Relaxed structures from a DFT study of N on As's site in GaAs (F-43m)

They can include metastable forms, forms that only their symmetry keeps from distorting, and reference structures, such as a clean host or a free molecule. Many lattices were held, and may come from another functional. Learned potentials proposed many of the starting structures, and made any amorphous part.

A supercell with the defect (31 As, 32 Ga and 1 N atoms), relaxed in PBEsol:
64
Lattice="0 0 -11.3358 11.3362 0 0 0 -11.3362 0" pbc="T T T"
As 4.246 -7.012 -9.992
As 1.49 -4.25 -9.989
As 7.011 -4.247 -9.993
As 4.249 -1.491 -9.99
As 1.42 -9.919 -9.921
As 7.076 -9.916 -9.928
As 9.915 -7.076 -9.928
As 9.918 -1.422 -9.922
Ga 8.5 -11.331 -8.505
Ga 5.66 -8.469 -8.535
Ga 11.33 -8.499 -8.505
Ga 2.833 -5.666 -8.509
Ga 8.468 -5.66 -8.535
Ga 0.033 -2.836 -8.536
Ga 5.666 -2.833 -8.51
Ga 2.836 -0.033 -8.536
As 4.25 -9.92 -7.084
As 9.918 -9.918 -7.086
As 1.421 -7.082 -7.086
As 7.075 -7.076 -7.088
As 4.251 -4.251 -7.083
As 9.92 -4.25 -7.084
As 1.42 -1.42 -7.086
As 7.082 -1.421 -7.086
Ga 0 -11.33 -5.668
Ga 8.499 -8.499 -5.674
Ga 5.667 -5.666 -5.653
Ga 2.832 -2.833 -5.655
Ga 2.837 -8.467 -5.635
Ga 0.033 -5.669 -5.635
Ga 8.468 -2.836 -5.635
Ga 5.669 -0.033 -5.636
As 1.425 -9.916 -4.242
As 7.082 -9.919 -4.247
As 9.918 -7.083 -4.247
As 4.25 -7.014 -4.178
As 1.486 -4.26 -4.181
As 7.015 -4.249 -4.177
As 4.259 -1.488 -4.182
As 9.918 -1.42 -4.247
Ga 0.033 -8.467 -2.831
Ga 5.666 -8.495 -2.835
Ga 8.494 -5.666 -2.834
Ga 0.012 -2.833 -2.835
Ga 2.835 -0.015 -2.833
Ga 8.467 -0.033 -2.832
Ga 3.055 -5.449 -2.613
Ga 5.449 -3.055 -2.613
As 4.251 -9.921 -1.417
As 9.92 -9.92 -1.418
As 1.489 -7.014 -1.418
As 7.012 -7.012 -1.422
N 4.251 -4.252 -1.417
As 9.921 -4.251 -1.417
As 1.486 -1.487 -1.409
As 7.013 -1.49 -1.419
Ga 5.448 -5.449 -0.22
Ga 3.054 -3.055 -0.219
Ga 2.832 -8.495 -0.002
Ga 8.469 -8.469 -0.008
Ga 0.014 -5.666 0
Ga 8.494 -2.833 -0.002
Ga 0.032 -0.033 0.001
Ga 5.667 -0.014 0

A supercell with the defect (31 As, 32 Ga and 1 N atoms), relaxed in RPBE:
64
Lattice="0 0 -11.3358 11.3362 0 0 0 -11.3362 0" pbc="T T T"
As 4.249 -7.014 -9.991
As 7.013 -4.25 -9.991
As 1.49 -4.248 -9.987
As 4.247 -1.49 -9.988
As 1.42 -9.919 -9.921
As 7.076 -9.915 -9.927
As 9.915 -7.076 -9.928
As 9.919 -1.421 -9.921
Ga 8.499 -11.33 -8.505
Ga 5.658 -8.469 -8.535
Ga 11.329 -8.499 -8.505
Ga 2.833 -5.667 -8.509
Ga 8.468 -5.658 -8.535
Ga 0.032 -2.837 -8.536
Ga 5.666 -2.833 -8.509
Ga 2.838 -0.033 -8.536
As 4.249 -9.92 -7.084
As 9.918 -9.918 -7.086
As 1.42 -7.083 -7.085
As 7.076 -7.076 -7.089
As 4.251 -4.251 -7.082
As 9.92 -4.25 -7.084
As 1.42 -1.42 -7.085
As 7.082 -1.421 -7.085
Ga 0 -11.329 -5.668
Ga 8.498 -8.499 -5.674
Ga 5.667 -5.666 -5.654
Ga 2.831 -2.833 -5.656
Ga 2.839 -8.467 -5.635
Ga 0.031 -5.666 -5.636
Ga 8.468 -2.837 -5.635
Ga 5.666 -0.032 -5.636
As 1.426 -9.917 -4.242
As 7.082 -9.919 -4.248
As 9.919 -7.083 -4.248
As 4.248 -7.015 -4.179
As 1.485 -4.262 -4.182
As 7.017 -4.247 -4.178
As 4.262 -1.487 -4.183
As 9.918 -1.42 -4.248
Ga 0.033 -8.467 -2.829
Ga 5.666 -8.495 -2.836
Ga 8.495 -5.667 -2.835
Ga 0.011 -2.832 -2.836
Ga 2.835 -0.016 -2.833
Ga 8.467 -0.033 -2.83
Ga 3.049 -5.454 -2.619
Ga 5.454 -3.05 -2.619
As 4.251 -9.922 -1.417
As 9.92 -9.92 -1.418
As 1.489 -7.015 -1.42
As 7.013 -7.014 -1.419
N 4.251 -4.252 -1.417
As 9.921 -4.251 -1.417
As 1.485 -1.487 -1.406
As 7.015 -1.489 -1.421
Ga 5.453 -5.454 -0.215
Ga 3.049 -3.05 -0.214
Ga 2.832 -8.495 -0.001
Ga 8.468 -8.469 -0.01
Ga 0.013 -5.666 0
Ga 8.494 -2.833 -0.002
Ga 0.031 -0.032 -0.002
Ga 5.667 -0.013 0
